Relaxed structures: Fm-3m ScN(100) on Pna21 MgSiN2(010)

5 cells of ScN(100) on 2 of MgSiN2(010), with [031] along [101]; the film is strained by +4.5% and −1.2% in the plane and −0.5% along its normal. The learned potential PET-MAD placed the film on the substrate, for up to three pairs of terminations. DFT then relaxed up to 6 Å on each side of the interface, with the rest of the substrate held and the rest of the film rigid, and the same atoms of each slab alone.

The interface (24 Mg, 98 N, 50 Sc and 24 Si atoms), relaxed in r2SCAN+rVV10:
196
Lattice="4.9739 5.2609 0 -4.9739 5.2609 0 0 0 53.76" pbc="T T F"
N -2.08 7.364 6.846
N 2.893 7.364 6.846
Mg -0.058 2.171 7.003
Mg -0.058 7.432 7.003
N -4.252 5.533 7.242
N 0.722 5.533 7.242
Si -2.627 5.908 7.34
Si 2.347 5.908 7.34
N -1.772 4.99 8.47
N 3.202 4.99 8.47
Mg -2.499 3.116 8.58
Mg 2.475 3.116 8.58
Si -0.042 4.886 8.642
Si -0.042 10.147 8.642
N 0.377 3.203 8.824
N 0.377 8.464 8.824
N 0.382 0.575 10.062
N 0.383 5.836 10.062
Si -0.068 2.266 10.24
Si -0.068 7.527 10.24
Mg -2.483 5.713 10.305
Mg 2.491 5.713 10.305
N -1.794 2.385 10.434
N -1.794 7.646 10.434
N 0.697 2.888 11.668
N 0.696 8.149 11.668
Mg -0.002 4.82 11.845
Mg -0.003 10.081 11.845
Si -2.551 3 11.862
Si 2.422 3 11.862
N -2.104 4.688 12.055
N 2.87 4.688 12.055
N -2.104 7.318 13.275
N 2.87 7.318 13.275
Mg -0.002 2.189 13.485
Si -2.551 5.631 13.468
Si 2.422 5.631 13.468
Mg -0.002 7.45 13.485
N -4.28 5.518 13.66
N 0.694 5.518 13.66
N -1.793 5.004 14.893
N 3.18 5.004 14.893
Mg -2.489 3.072 15.068
Mg 2.484 3.072 15.068
Si -0.065 4.891 15.085
Si -0.065 10.152 15.085
N 0.383 3.204 15.278
N 0.383 8.464 15.278
N 0.383 0.573 16.498
N 0.383 5.834 16.498
Si -0.065 2.261 16.69
Mg -2.489 5.702 16.707
Mg 2.485 5.702 16.707
Si -0.065 7.521 16.69
N -1.793 2.373 16.883
N -1.793 7.634 16.883
N 0.694 2.888 18.115
N 0.694 8.148 18.115
Si -2.551 3 18.308
Si 2.422 3 18.308
Mg -0.002 4.82 18.291
Mg -0.003 10.081 18.291
N -2.104 4.688 18.5
N 2.87 4.688 18.5
N -2.104 7.318 19.72
N 2.87 7.318 19.72
Si -2.551 5.635 19.915
Si 2.413 5.624 19.904
Mg -0.006 7.436 19.922
Mg 0.018 2.215 19.96
N -4.28 5.533 20.085
N 0.684 5.503 20.106
N 3.174 4.986 21.304
N -1.801 5.026 21.36
Mg -2.489 3.086 21.469
Si -0.075 10.136 21.486
Mg 2.525 3.069 21.558
Si -0.069 4.949 21.571
N 0.387 8.464 21.682
N 0.41 3.256 21.832
N 0.342 0.53 22.88
N 0.41 5.931 22.929
Mg 2.405 5.706 23.069
Si -0.019 2.183 23.156
Mg -2.494 5.815 23.208
Si -0.023 7.606 23.165
N -1.784 2.302 23.334
N -1.716 7.658 23.399
Si -2.584 3.413 24.339
N 0.717 8.526 24.499
Mg 0.32 4.523 24.61
N 0.816 2.408 24.662
Si 2.491 2.963 24.839
N -1.688 4.717 24.781
N 2.462 4.676 24.799
Mg 4.526 5.252 24.796
N -1.94 7.783 26.501
Sc 0.998 1.654 26.917
Sc 2.09 4.961 26.928
Sc -1.086 5.683 26.888
N 4.13 5.867 26.921
Sc 0.205 8.775 26.949
Sc -1.878 2.704 27.109
N 0.076 3.852 27.055
N 1.142 6.865 27.075
N -3.006 4.683 27.156
N 1.084 1.65 29.156
N -1.883 2.65 29.197
Sc 0.115 3.739 29.173
Sc -2.918 4.791 29.209
N 2.114 4.753 29.185
Sc 4.075 5.782 29.164
N -0.964 5.853 29.179
Sc 1.043 6.851 29.204
Sc -1.92 7.917 29.231
N 0.031 8.916 29.169
Sc 1.061 1.614 31.412
Sc -1.906 2.66 31.405
N 0.078 3.731 31.421
N -2.921 4.757 31.43
Sc 2.071 4.773 31.413
Sc -0.92 5.803 31.414
N 4.073 5.817 31.4
N 1.077 6.861 31.419
N -1.919 7.92 31.396
Sc 0.083 8.972 31.414
N 1.073 1.608 33.631
N -1.912 2.661 33.631
Sc 0.078 3.713 33.631
Sc -2.907 4.765 33.631
N 2.067 4.765 33.631
N -0.917 5.817 33.631
Sc 4.057 5.817 33.631
Sc 1.072 6.869 33.631
Sc -1.912 7.921 33.631
N 0.078 8.974 33.631
Sc 1.073 1.608 35.873
Sc -1.912 2.661 35.873
N 0.078 3.713 35.873
N -2.907 4.765 35.873
Sc 2.067 4.765 35.873
Sc -0.917 5.817 35.873
N 4.057 5.817 35.873
N 1.072 6.869 35.873
N -1.912 7.921 35.873
Sc 0.078 8.974 35.873
N 1.073 1.608 38.114
N -1.912 2.661 38.114
Sc 0.078 3.713 38.114
Sc -2.907 4.765 38.114
N 2.067 4.765 38.114
N -0.917 5.817 38.114
Sc 4.057 5.817 38.114
Sc 1.072 6.869 38.114
Sc -1.912 7.921 38.114
N 0.078 8.974 38.114
Sc 1.073 1.608 40.355
Sc -1.912 2.661 40.355
N 0.078 3.713 40.355
N -2.907 4.765 40.355
Sc 2.067 4.765 40.355
Sc -0.917 5.817 40.355
N 4.057 5.817 40.355
N 1.072 6.869 40.355
N -1.912 7.921 40.355
Sc 0.078 8.974 40.355
N 1.073 1.608 42.596
N -1.912 2.661 42.596
Sc 0.078 3.713 42.596
Sc -2.907 4.765 42.596
N 2.067 4.765 42.596
N -0.917 5.817 42.596
Sc 4.057 5.817 42.596
Sc 1.072 6.869 42.596
Sc -1.912 7.921 42.596
N 0.078 8.974 42.596
Sc 1.075 1.61 44.803
Sc -1.909 2.663 44.803
N 0.076 3.713 44.818
N -2.909 4.765 44.818
Sc 2.07 4.767 44.803
Sc -0.915 5.819 44.803
N 4.055 5.817 44.818
N 1.071 6.869 44.818
N -1.914 7.921 44.818
Sc 0.08 8.976 44.803
N 1.072 1.608 46.985
N -1.912 2.66 46.985
Sc 0.078 3.714 46.955
Sc -2.907 4.766 46.955
N 2.067 4.764 46.985
N -0.917 5.817 46.985
Sc 4.057 5.818 46.955
Sc 1.072 6.87 46.955
Sc -1.912 7.923 46.955
N 0.078 8.973 46.985

The strained slab of Fm-3m ScN(100) alone (50 N and 50 Sc atoms), relaxed in r2SCAN+rVV10:
100
Lattice="4.9739 5.2609 0 -4.9739 5.2609 0 0 0 33.6" pbc="T T F"
Sc 1.074 1.616 6.818
Sc -1.91 2.668 6.818
N 0.079 3.721 6.808
N -2.905 4.774 6.808
Sc 2.069 4.773 6.818
Sc -0.916 5.825 6.818
N 4.058 5.826 6.808
N 1.073 6.878 6.808
N -1.911 7.93 6.808
Sc 0.079 8.981 6.818
N 1.074 1.617 8.967
N -1.911 2.669 8.967
Sc 0.079 3.721 8.974
Sc -2.905 4.773 8.974
N 2.069 4.773 8.967
N -0.916 5.825 8.967
Sc 4.058 5.825 8.974
Sc 1.074 6.877 8.974
Sc -1.91 7.929 8.974
N 0.079 8.982 8.967
Sc 1.074 1.616 11.202
Sc -1.91 2.668 11.202
N 0.079 3.721 11.202
N -2.905 4.773 11.202
Sc 2.069 4.773 11.202
Sc -0.915 5.825 11.202
N 4.058 5.825 11.202
N 1.074 6.878 11.202
N -1.911 7.93 11.202
Sc 0.079 8.981 11.202
N 1.074 1.616 13.419
N -1.91 2.669 13.419
Sc 0.079 3.721 13.419
Sc -2.905 4.773 13.419
N 2.069 4.773 13.419
N -0.916 5.825 13.419
Sc 4.058 5.825 13.419
Sc 1.074 6.877 13.419
Sc -1.91 7.93 13.419
N 0.079 8.982 13.419
Sc 1.074 1.616 15.661
Sc -1.91 2.669 15.661
N 0.079 3.721 15.661
N -2.905 4.773 15.661
Sc 2.069 4.773 15.661
Sc -0.916 5.825 15.661
N 4.058 5.825 15.661
N 1.074 6.877 15.661
N -1.91 7.93 15.661
Sc 0.079 8.982 15.661
N 1.074 1.616 17.902
N -1.91 2.669 17.902
Sc 0.079 3.721 17.902
Sc -2.905 4.773 17.902
N 2.069 4.773 17.902
N -0.916 5.825 17.902
Sc 4.058 5.825 17.902
Sc 1.074 6.877 17.902
Sc -1.91 7.93 17.902
N 0.079 8.982 17.902
Sc 1.074 1.616 20.143
Sc -1.91 2.669 20.143
N 0.079 3.721 20.143
N -2.905 4.773 20.143
Sc 2.069 4.773 20.143
Sc -0.916 5.825 20.143
N 4.058 5.825 20.143
N 1.074 6.877 20.143
N -1.91 7.93 20.143
Sc 0.079 8.982 20.143
N 1.074 1.616 22.384
N -1.91 2.669 22.384
Sc 0.079 3.721 22.384
Sc -2.905 4.773 22.384
N 2.069 4.773 22.384
N -0.916 5.825 22.384
Sc 4.058 5.825 22.384
Sc 1.074 6.877 22.384
Sc -1.91 7.93 22.384
N 0.079 8.982 22.384
Sc 1.076 1.618 24.591
Sc -1.908 2.671 24.591
N 0.077 3.721 24.606
N -2.907 4.773 24.606
Sc 2.071 4.775 24.591
Sc -0.913 5.827 24.591
N 4.056 5.825 24.606
N 1.072 6.877 24.606
N -1.912 7.929 24.606
Sc 0.082 8.984 24.591
Sc 0.079 3.722 26.743
Sc -2.905 4.774 26.743
Sc 4.058 5.826 26.743
Sc 1.074 6.878 26.743
Sc -1.911 7.931 26.743
N 1.074 1.616 26.773
N -1.911 2.668 26.773
N 2.068 4.772 26.773
N -0.916 5.825 26.773
N 0.079 8.981 26.773

The interface (24 Mg, 98 N, 50 Sc and 24 Si atoms), relaxed in r2SCAN+rVV10:
196
Lattice="4.9739 5.2609 0 -4.9739 5.2609 0 0 0 53.76" pbc="T T F"
N 0.668 2.891 6.825
N 0.668 8.152 6.825
Mg -0.051 4.757 6.981
Mg -0.051 10.018 6.981
N -2.064 4.677 7.247
N 2.91 4.677 7.247
Si -2.768 3.144 7.305
Si 2.206 3.144 7.305
N -2.09 7.309 8.429
N 2.883 7.309 8.429
Mg -0.035 2.175 8.597
Si -2.558 5.628 8.614
Si 2.416 5.628 8.614
Mg -0.035 7.436 8.597
N -4.284 5.516 8.8
N 0.69 5.516 8.8
N -1.798 5.019 10.053
N 3.176 5.019 10.053
Si -0.067 4.893 10.233
Si -0.067 10.154 10.233
Mg -2.49 3.079 10.252
Mg 2.484 3.079 10.252
N 0.373 3.203 10.427
N 0.373 8.464 10.427
N 0.381 0.576 11.646
N 0.381 5.836 11.646
Si -0.065 2.261 11.843
Si -0.065 7.521 11.843
Mg -2.489 5.702 11.86
Mg 2.485 5.702 11.86
N -1.793 2.373 12.036
N -1.793 7.634 12.036
N 0.694 2.888 13.268
N 0.694 8.148 13.268
Mg -0.002 4.82 13.444
Mg -0.003 10.081 13.444
Si -2.551 3 13.461
Si 2.422 3 13.461
N -2.104 4.688 13.653
N 2.87 4.688 13.653
N -2.104 7.318 14.873
N 2.87 7.318 14.873
Mg -0.002 2.189 15.083
Si -2.551 5.631 15.066
Si 2.422 5.631 15.066
Mg -0.002 7.45 15.083
N -4.28 5.518 15.258
N 0.694 5.518 15.258
N -1.793 5.004 16.491
N 3.18 5.004 16.491
Mg -2.489 3.072 16.666
Mg 2.484 3.072 16.666
Si -0.065 4.891 16.683
Si -0.065 10.152 16.683
N 0.383 3.204 16.876
N 0.383 8.464 16.876
N 0.383 0.573 18.096
N 0.383 5.834 18.096
Si -0.065 2.261 18.289
Mg -2.489 5.702 18.305
Mg 2.485 5.702 18.305
Si -0.065 7.521 18.289
N -1.793 2.373 18.481
N -1.793 7.634 18.481
N 0.694 2.888 19.713
N 0.694 8.148 19.713
Si -2.546 3.005 19.908
Si 2.421 3.002 19.899
Mg 0.029 4.835 19.917
Mg -0.04 10.062 19.862
N -2.073 4.684 20.093
N 2.829 4.698 20.089
N -2.1 7.313 21.306
N 2.867 7.328 21.326
Mg -0.016 2.172 21.483
Si -2.563 5.62 21.49
Si 2.441 5.635 21.535
N -4.289 5.495 21.627
Mg 0.038 7.458 21.572
N 0.706 5.505 21.794
N -1.857 5.032 22.947
N 3.252 4.958 22.884
Mg 2.479 3.09 23.039
Si 0.017 10.107 23.1
Mg -2.48 3.063 23.189
Si -0.172 4.952 23.195
N 0.318 3.244 23.422
N 0.506 8.461 23.365
Si -0.326 1.942 24.358
N -4.309 5.865 24.378
N 0.102 5.894 24.645
Mg 2.228 5.154 24.783
Mg -2.306 6.178 24.769
N 3.064 7.136 24.78
Si -0.02 7.665 24.84
N -1.693 8.177 24.907
N 0.616 7.915 26.53
Sc -0.3 5.493 26.928
Sc 2.761 6.912 26.91
Sc -1.4 8.846 26.929
N 1.705 4.652 26.966
N -2.377 6.509 27.039
Sc 0.687 2.458 27.142
N -1.243 3.603 27.117
Sc -3.428 4.673 27.06
N -0.356 0.488 27.158
Sc -0.365 0.397 29.235
N 0.691 2.522 29.219
Sc -1.346 3.563 29.235
N -3.356 4.563 29.21
Sc 1.671 4.671 29.18
N -0.293 5.707 29.192
Sc -2.276 6.713 29.188
N 2.618 6.774 29.218
N -1.326 8.79 29.196
Sc 0.649 7.763 29.267
Sc 0.672 2.517 31.433
N -1.316 3.582 31.448
Sc -3.32 4.635 31.441
N 1.667 4.622 31.431
Sc -0.332 5.657 31.439
N -2.326 6.703 31.436
Sc 2.653 6.722 31.444
N 0.654 7.776 31.424
Sc -1.34 8.825 31.436
N -0.339 0.416 31.453
Sc -0.333 0.411 33.658
N 0.662 2.515 33.658
Sc -1.327 3.567 33.658
N -3.317 4.619 33.658
Sc 1.657 4.619 33.658
N -0.333 5.671 33.658
Sc -2.322 6.724 33.658
N 2.652 6.724 33.658
Sc 0.662 7.776 33.658
N -1.328 8.828 33.658
N -0.333 0.411 35.899
Sc 0.662 2.515 35.899
N -1.327 3.567 35.899
Sc -3.317 4.619 35.899
N 1.657 4.619 35.899
Sc -0.333 5.671 35.899
N -2.322 6.724 35.899
Sc 2.652 6.724 35.899
N 0.662 7.776 35.899
Sc -1.328 8.828 35.899
Sc -0.333 0.411 38.14
N 0.662 2.515 38.14
Sc -1.327 3.567 38.14
N -3.317 4.619 38.14
Sc 1.657 4.619 38.14
N -0.333 5.671 38.14
Sc -2.322 6.724 38.14
N 2.652 6.724 38.14
Sc 0.662 7.776 38.14
N -1.328 8.828 38.14
N -0.333 0.411 40.381
Sc 0.662 2.515 40.381
N -1.327 3.567 40.381
Sc -3.317 4.619 40.381
N 1.657 4.619 40.381
Sc -0.333 5.671 40.381
N -2.322 6.724 40.381
Sc 2.652 6.724 40.381
N 0.662 7.776 40.381
Sc -1.328 8.828 40.381
Sc -0.333 0.411 42.623
N 0.662 2.515 42.623
Sc -1.327 3.567 42.623
N -3.317 4.619 42.623
Sc 1.657 4.619 42.623
N -0.333 5.671 42.623
Sc -2.322 6.724 42.623
N 2.652 6.724 42.623
Sc 0.662 7.776 42.623
N -1.328 8.828 42.623
N -0.331 0.411 44.845
Sc 0.66 2.517 44.83
N -1.325 3.567 44.845
Sc -3.32 4.621 44.83
N 1.659 4.619 44.845
Sc -0.335 5.674 44.83
N -2.32 6.724 44.845
Sc 2.649 6.726 44.83
N 0.664 7.776 44.845
Sc -1.33 8.83 44.83
Sc -0.333 0.412 46.982
N 0.662 2.515 47.011
Sc -1.327 3.568 46.982
N -3.317 4.619 47.011
Sc 1.657 4.62 46.982
N -0.332 5.671 47.011
Sc -2.322 6.725 46.982
N 2.652 6.723 47.011
Sc 0.662 7.777 46.982
N -1.327 8.828 47.011
